Relaxed structures from a DFT study of the asymmetric 38.8° grain boundary (-8 -11 10)/(16 -5 -2) (Σ95) in bcc Mo

They can include metastable forms and reference structures, such as a clean host or a free molecule. Learned potentials proposed many of the starting structures, and made any amorphous part.

A form of the boundary (Mo323), relaxed in r2SCAN:
323
Lattice="11.7891 0 0.0048 -2.5262 14.216 -0.0001 -1.1742 5.3157 30.6502" pbc="T T T"
Mo -0.415 4.632 0.129
Mo 2.104 11.021 0.082
Mo 3.797 6.075 0.316
Mo 6.306 12.472 0.25
Mo -1.267 13.911 0.425
Mo 7.984 7.533 0.509
Mo 5.473 1.136 0.595
Mo 0.422 8.984 0.732
Mo 9.694 2.593 0.781
Mo 4.627 10.435 0.921
Mo 2.104 4.034 0.965
Mo 6.318 5.487 1.14
Mo 8.832 11.886 1.092
Mo 10.529 6.933 1.334
Mo 1.26 13.306 1.268
Mo 8.017 0.545 1.448
Mo 0.421 1.981 1.618
Mo 2.945 8.375 1.582
Mo 7.143 9.841 1.743
Mo 4.643 3.43 1.804
Mo 8.847 4.884 1.973
Mo -0.431 11.265 1.957
Mo 3.803 12.726 2.126
Mo 1.272 6.335 2.196
Mo 7.991 14.168 2.306
Mo 2.945 1.389 2.445
Mo 5.456 7.799 2.385
Mo 9.662 9.251 2.539
Mo 7.174 2.827 2.614
Mo 2.121 10.658 2.798
Mo -0.423 4.269 2.856
Mo 3.789 5.73 3.004
Mo 6.309 12.131 2.994
Mo 7.972 7.192 3.207
Mo -1.272 13.55 3.161
Mo 5.497 0.787 3.287
Mo 0.432 8.641 3.444
Mo 9.722 2.254 3.499
Mo 2.104 3.684 3.628
Mo 4.629 10.092 3.641
Mo 6.344 5.159 3.79
Mo 8.821 11.557 3.787
Mo 10.511 6.602 3.931
Mo 1.272 12.949 3.919
Mo 5.508 14.379 4.205
Mo 0.393 1.636 4.344
Mo 2.935 7.992 4.345
Mo 4.66 3.048 4.526
Mo 7.077 9.498 4.468
Mo 8.82 4.535 4.671
Mo -0.416 10.893 4.718
Mo 1.224 5.963 4.899
Mo 3.83 12.39 4.862
Mo 7.991 13.85 5.013
Mo 2.954 1.056 5.05
Mo 5.475 7.461 5.056
Mo 9.605 8.897 5.088
Mo 7.222 2.482 5.199
Mo 2.154 10.3 5.485
Mo 3.878 5.31 5.602
Mo -0.449 3.931 5.659
Mo 6.232 11.772 5.873
Mo -1.217 13.177 5.969
Mo 3.018 14.662 5.998
Mo 7.825 6.925 6.123
Mo 2.102 3.357 6.242
Mo 0.555 8.222 6.233
Mo 9.608 1.96 6.298
Mo 6.341 4.823 6.32
Mo 4.597 9.76 6.31
Mo 10.29 6.282 6.399
Mo 8.73 11.205 6.385
Mo 1.337 12.757 6.463
Mo 0.542 1.313 6.985
Mo 5.443 14.085 7.12
Mo 2.2 5.826 7.406
Mo 9.957 8.764 7.514
Mo 6.475 2.45 7.632
Mo 8.078 13.608 7.622
Mo 0.577 15.25 7.601
Mo 9.025 4.348 7.684
Mo 4.872 7.249 7.65
Mo 0.569 10.546 7.702
Mo 7.357 9.31 7.786
Mo 3.525 12.17 7.8
Mo 4.084 3.368 8.175
Mo -0.086 6.214 8.361
Mo 2.406 8.208 8.383
Mo -1.814 11.237 8.564
Mo 10.635 1.957 8.771
Mo 6.632 5.058 8.776
Mo 4.952 9.887 8.872
Mo 0.655 12.914 8.949
Mo 1.479 3.628 9.01
Mo 9.066 6.818 9.036
Mo 3.156 14.765 9.089
Mo 7.353 11.707 9.183
Mo -0.117 8.685 9.444
Mo 8.225 2.438 9.525
Mo 4.021 5.617 9.47
Mo -1.834 13.697 9.566
Mo 2.398 10.513 9.715
Mo 6.588 7.453 9.791
Mo 10.76 4.32 9.928
Mo 4.924 12.38 10.026
Mo 0.703 15.487 10.108
Mo 1.526 6.185 10.347
Mo 9.058 9.278 10.253
Mo 5.703 3.084 10.416
Mo 7.386 14.2 10.457
Mo 4.052 8.023 10.65
Mo -0.178 11.113 10.654
Mo 8.266 4.924 10.792
Mo -1.859 16.056 10.828
Mo 2.407 12.945 10.914
Mo 6.584 9.874 10.993
Mo 3.198 3.704 11.211
Mo -1.022 6.786 11.18
Mo 4.881 14.795 11.26
Mo 9.077 11.736 11.403
Mo 1.549 8.628 11.496
Mo 5.722 5.536 11.63
Mo 9.916 2.42 11.701
Mo -0.173 13.551 11.798
Mo 4.064 10.467 11.853
Mo 8.245 7.383 11.989
Mo 0.674 4.27 12.066
Mo 6.566 12.313 12.205
Mo 2.368 15.397 12.157
Mo 3.207 6.128 12.444
Mo -1.009 9.228 12.366
Mo 7.408 3.028 12.521
Mo 9.095 14.16 12.59
Mo 1.54 11.065 12.711
Mo 5.732 7.98 12.796
Mo 9.94 4.871 12.905
Mo -0.17 16.006 12.996
Mo 4.063 12.904 13.059
Mo 8.25 9.821 13.182
Mo 0.683 6.724 13.293
Mo 4.884 3.631 13.377
Mo 6.575 14.758 13.448
Mo -1.01 11.673 13.571
Mo 3.212 8.566 13.652
Mo 7.412 5.48 13.754
Mo -2.69 16.597 13.825
Mo 1.53 13.505 13.907
Mo 5.734 10.414 13.999
Mo 9.943 7.324 14.121
Mo 2.367 4.229 14.208
Mo 4.057 15.347 14.278
Mo 8.256 12.263 14.371
Mo 0.687 9.164 14.485
Mo 4.887 6.077 14.593
Mo 9.101 2.981 14.673
Mo -1.004 14.107 14.758
Mo 3.213 11.014 14.852
Mo 7.41 7.925 14.961
Mo -0.164 4.828 15.06
Mo 1.523 15.952 15.138
Mo 5.734 12.855 15.215
Mo -1.844 9.767 15.325
Mo 2.367 6.678 15.435
Mo 6.579 3.581 15.513
Mo 8.265 14.706 15.59
Mo 0.691 11.609 15.69
Mo 4.888 8.519 15.798
Mo 9.105 5.427 15.892
Mo -1 16.552 15.977
Mo 3.214 13.457 16.058
Mo 7.414 10.369 16.165
Mo -0.155 7.27 16.28
Mo 4.045 4.187 16.372
Mo 5.734 15.305 16.443
Mo -1.842 12.21 16.529
Mo 6.572 6.029 16.743
Mo 2.367 9.119 16.652
Mo 10.791 2.936 16.825
Mo 0.689 14.054 16.896
Mo 4.889 10.967 16.998
Mo 9.112 7.861 17.08
Mo 1.526 4.776 17.203
Mo 3.217 15.902 17.273
Mo 7.418 12.81 17.357
Mo -0.149 9.712 17.468
Mo 4.038 6.63 17.591
Mo 8.271 3.528 17.655
Mo -1.839 14.662 17.746
Mo 6.561 8.469 17.94
Mo 2.369 11.553 17.855
Mo -0.994 5.374 18.06
Mo 0.693 16.506 18.13
Mo 4.895 13.406 18.206
Mo 9.11 10.306 18.284
Mo 1.536 7.221 18.446
Mo 5.733 4.137 18.493
Mo 7.428 15.264 18.584
Mo -0.144 12.151 18.662
Mo 4.037 9.067 18.798
Mo 8.275 5.983 18.853
Mo -1.815 17.113 18.949
Mo 2.379 13.998 19.02
Mo -0.976 7.797 19.247
Mo 6.552 10.906 19.154
Mo 3.22 4.739 19.39
Mo 4.903 15.83 19.439
Mo 9.123 12.748 19.47
Mo 5.695 6.589 19.736
Mo 1.517 9.66 19.657
Mo 9.961 3.477 19.822
Mo -0.165 14.61 19.859
Mo 8.279 8.421 19.997
Mo 4.049 11.511 20.001
Mo 0.715 5.333 20.194
Mo 2.398 16.449 20.235
Mo 6.575 13.349 20.304
Mo -0.957 10.256 20.397
Mo 7.398 4.046 20.542
Mo 3.177 7.153 20.625
Mo -2.658 15.213 20.722
Mo 5.703 9.021 20.935
Mo 1.513 12.081 20.86
Mo 9.935 5.836 21.084
Mo -0.124 17.096 21.125
Mo 8.218 10.848 21.206
Mo 4.08 13.917 21.18
Mo 0.748 7.827 21.467
Mo 4.945 4.768 21.562
Mo -0.965 12.715 21.614
Mo 6.622 15.906 21.64
Mo 7.446 6.619 21.702
Mo 3.149 9.646 21.778
Mo 1.469 14.476 21.875
Mo -2.533 17.577 21.879
Mo 9.915 8.297 22.086
Mo 5.695 11.326 22.268
Mo 8.187 13.32 22.289
Mo 4.018 16.166 22.476
Mo 4.576 7.364 22.85
Mo 7.532 8.987 22.949
Mo 0.744 10.224 22.864
Mo 7.524 4.283 23.049
Mo 0.024 5.926 23.028
Mo 3.23 12.285 23
Mo -0.924 15.186 22.967
Mo 1.626 17.084 23.018
Mo -1.855 10.77 23.137
Mo 5.902 13.707 23.244
Mo 2.658 5.449 23.53
Mo 7.559 18.221 23.665
Mo 6.764 6.777 24.188
Mo -0.628 8.328 24.265
Mo 3.505 9.774 24.341
Mo -2.189 13.252 24.251
Mo 1.761 14.711 24.33
Mo 7.546 11.312 24.417
Mo 5.999 16.177 24.408
Mo -1.506 17.574 24.352
Mo 0.277 12.609 24.528
Mo 5.083 4.872 24.652
Mo 9.318 6.357 24.681
Mo 1.869 7.762 24.777
Mo 4.223 14.224 25.048
Mo 8.55 15.603 24.991
Mo 5.948 9.234 25.165
Mo 0.879 17.052 25.451
Mo 0.11 5.684 25.637
Mo -1.504 10.637 25.562
Mo 2.626 12.073 25.594
Mo 5.147 18.478 25.6
Mo 4.272 7.144 25.788
Mo 6.877 13.571 25.752
Mo 8.517 8.641 25.932
Mo -0.719 14.999 25.979
Mo 3.441 16.485 26.124
Mo 1.024 10.035 26.183
Mo 5.166 11.542 26.305
Mo 7.708 17.898 26.306
Mo 2.594 5.155 26.445
Mo 6.829 6.584 26.731
Mo -2.409 12.932 26.72
Mo -0.72 7.977 26.863
Mo 1.757 14.375 26.861
Mo 3.472 9.441 27.01
Mo 5.997 15.85 27.023
Mo 7.669 10.892 27.206
Mo -1.621 17.279 27.151
Mo 0.129 12.342 27.443
Mo 2.604 18.747 27.363
Mo 9.373 5.984 27.489
Mo 4.312 13.804 27.647
Mo 1.793 7.403 27.656
Mo 8.525 15.265 27.795
Mo 5.98 8.876 27.853
Mo 0.927 16.706 28.036
Mo -1.561 10.283 28.112
Mo 5.156 18.144 28.205
Mo 0.11 5.366 28.345
Mo 2.646 11.735 28.265
Mo 4.298 6.808 28.524
Mo 6.829 13.198 28.455
Mo 8.532 8.269 28.693
Mo -0.746 14.65 28.678
Mo 3.458 16.104 28.846
Mo 0.958 9.693 28.907
Mo 7.68 17.553 29.032
Mo 5.156 11.159 29.068
Mo 0.085 18.988 29.202
Mo -2.427 12.601 29.317
Mo 6.841 6.228 29.382
Mo 1.784 14.047 29.51
Mo -0.731 7.648 29.559
Mo 3.475 9.099 29.729
Mo 5.997 15.499 29.686
Mo 7.679 10.55 29.919
Mo -1.593 16.941 29.87
Mo 0.117 12 30.142
Mo 2.628 18.398 30.056
Mo 9.368 5.623 30.225
Mo 4.304 13.459 30.335
Mo 1.795 7.062 30.4
Mo 8.517 14.902 30.522
Mo 5.997 8.513 30.568
